Relaxed structures: Pm-3m CoAl(110) on Fm-3m LaS(100)

3 cells of CoAl(110) on 2 of LaS(100), with [1-10] along [011]; the film is strained by +4.1% and −1.8% in the plane and +0.2% along its normal. The learned potential PET-MAD placed the film on the substrate, for up to three pairs of terminations. DFT then relaxed up to 6 Å on each side of the interface, with the rest of the substrate held and the rest of the film rigid, and the same atoms of each slab alone.

The interface (18 Al, 18 Co, 8 La and 8 S atoms), relaxed in r2SCAN+rVV10:
52
Lattice="4.1477 0 0 0 8.2953 0 0 0 35.84" pbc="T T F"
S 4.146 0.006 6.928
S 4.146 4.153 6.928
La 2.072 2.08 7.175
La 2.072 6.227 7.175
La 0 0.004 9.973
S 2.072 2.078 9.982
La 0 4.152 9.973
S 2.072 6.226 9.982
La 2.074 2.079 12.853
La 2.073 6.225 12.87
S 0 0.006 13.002
S 0 4.151 13.008
S 2.074 2.076 15.69
S 2.074 6.234 15.707
La 0 0.016 16.315
La 0 4.145 16.349
Al 2.074 1.931 18.802
Al 2.074 7.434 18.943
Co 0 0.554 18.952
Co 0 3.289 18.961
Al 2.074 4.704 18.983
Co 0 6.074 18.989
Al 0 1.923 20.933
Al 0 4.691 20.93
Al 0 7.452 20.93
Co 2.074 0.556 20.95
Co 2.074 3.287 20.959
Co 2.074 6.076 20.986
Co 0 0.542 22.932
Al 2.074 1.923 22.935
Co 0 3.305 22.934
Al 2.074 4.686 22.931
Co 0 6.072 22.94
Al 2.074 7.458 22.932
Co 2.075 0.541 24.919
Al 0 1.924 24.929
Co 2.075 3.306 24.919
Al 0 4.689 24.929
Co 2.075 6.071 24.919
Al 0 7.454 24.929
Co 0.001 0.54 26.881
Al 2.073 1.924 26.918
Co 0.001 3.305 26.881
Al 2.073 4.689 26.918
Co 0.001 6.07 26.881
Al 2.073 7.454 26.918
Co 2.074 0.54 28.815
Co 2.074 3.305 28.815
Co 2.074 6.07 28.815
Al 0 1.924 28.962
Al 0 4.689 28.962
Al 0 7.455 28.962

The strained slab of Pm-3m CoAl(110) alone (18 Al and 18 Co atoms), relaxed in r2SCAN+rVV10:
36
Lattice="4.1477 0 0 0 8.2953 0 0 0 24" pbc="T T F"
Al 2.074 1.926 6.942
Al 2.074 4.691 6.942
Al 2.074 7.456 6.942
Co 0.001 0.543 7.094
Co 0.001 3.308 7.094
Co 0.001 6.073 7.093
Co 2.074 0.543 9.03
Al 0 1.926 8.999
Co 2.074 3.308 9.03
Al 0 4.691 8.999
Co 2.074 6.073 9.03
Al 0 7.456 8.999
Co 0.001 0.543 11.007
Al 2.074 1.926 10.996
Co 0.001 3.308 11.007
Al 2.074 4.691 10.996
Co 0.001 6.073 11.007
Al 2.074 7.456 10.996
Co 2.075 0.543 12.989
Al 0 1.926 12.999
Co 2.075 3.308 12.989
Al 0 4.691 12.999
Co 2.075 6.073 12.989
Al 0 7.456 12.999
Co 0.001 0.542 14.951
Al 2.073 1.925 14.988
Co 0.001 3.307 14.951
Al 2.073 4.691 14.988
Co 0.001 6.072 14.951
Al 2.073 7.456 14.988
Co 2.075 0.542 16.884
Co 2.075 3.307 16.884
Co 2.075 6.072 16.884
Al 0 1.926 17.032
Al 0 4.691 17.032
Al 0 7.456 17.032
